Relaxed structures: Al0.25Ga0.75As/GaAs0.8125P0.1875 on GaAs(001)

Each layer is strained to the substrate's lattice, and an alloy is one quasirandom cell.

A superlattice of the two layers (Al7As44Ga41P4), relaxed in r2SCAN:
96
Lattice="7.9917 0 0 0 7.9917 0 0 0 33.691" pbc="T T T"
Ga 0 3.999 0.71
Ga 3.997 4.04 0.694
Ga 3.999 7.948 0.695
Al 0.002 7.987 0.716
As 2.004 4.004 2.119
As 5.99 4.005 2.118
As 2.003 7.983 2.118
As 5.992 7.982 2.118
Al 2.008 1.997 3.518
Ga 5.984 1.998 3.525
Al 1.999 5.994 3.534
Ga 5.994 5.993 3.544
As 0.003 1.998 4.929
As 3.994 1.999 4.945
As 0.003 5.994 4.948
As 3.994 5.993 4.948
Ga 3.999 -0.001 6.36
Ga 7.989 0.002 6.356
Ga 3.999 3.996 6.36
Ga 7.99 3.993 6.356
As 1.997 0.004 7.771
As 5.995 0.001 7.771
As 1.999 3.992 7.769
As 5.994 3.994 7.77
Al 1.996 2 9.183
Ga 5.993 1.999 9.183
Ga 1.997 5.993 9.177
Ga 5.994 5.992 9.18
As 0 1.995 10.593
As 3.995 1.998 10.593
As 3.996 5.994 10.594
As 7.991 5.997 10.593
Ga 4 0.001 12.009
Al 7.991 0.001 12.007
Ga 3.998 3.995 12.007
Ga 7.989 3.997 12.001
As 1.994 0.002 13.421
As 5.997 0 13.424
As 1.996 3.994 13.421
As 5.995 3.995 13.423
Al 1.993 1.998 14.833
Ga 5.997 1.998 14.844
Al 1.998 5.994 14.825
Ga 5.992 5.993 14.838
As 3.992 1.999 16.243
As 0.003 5.994 16.24
As 3.992 5.992 16.242
As 0.002 1.998 16.262
Ga 3.998 0 17.657
Ga 3.998 3.996 17.659
Ga 7.988 4.008 17.668
Ga 7.988 7.98 17.668
As 2.002 4.006 19.073
As 5.988 4.006 19.076
As 2.002 7.982 19.072
As 5.988 7.982 19.075
Ga 1.995 1.998 20.465
Ga 5.995 1.998 20.466
Ga 2.04 5.994 20.504
Ga 5.951 5.994 20.505
As 0 1.998 21.882
As 3.995 1.998 21.861
As 0 5.994 21.88
P 3.995 5.994 21.861
Ga 3.996 4.042 23.222
Ga 3.996 7.946 23.222
Ga 0 3.999 23.291
Ga 0 7.989 23.291
As 2.023 4.003 24.667
As 5.968 4.003 24.667
As 2.023 7.985 24.667
As 5.968 7.985 24.667
Ga 2.055 1.998 26.074
Ga 5.936 1.998 26.074
Ga 2.049 5.994 26.082
Ga 5.943 5.994 26.082
As 0 1.998 27.437
P 3.996 1.998 27.441
As 0 5.994 27.434
P 3.996 5.994 27.441
Ga 3.996 0 28.762
Ga 0 4.004 28.842
Ga 3.996 3.996 28.76
Ga 0 7.984 28.841
As 2.024 4.005 30.21
As 5.968 4.005 30.209
As 2.023 7.983 30.212
As 5.969 7.983 30.211
Ga 2.011 1.999 31.599
Ga 5.982 2 31.598
Ga 2.058 5.992 31.642
Ga 5.934 5.992 31.641
As 3.998 1.998 33.02
As 7.991 1.995 32.997
P 3.997 5.994 33.021
As 7.991 5.996 32.994
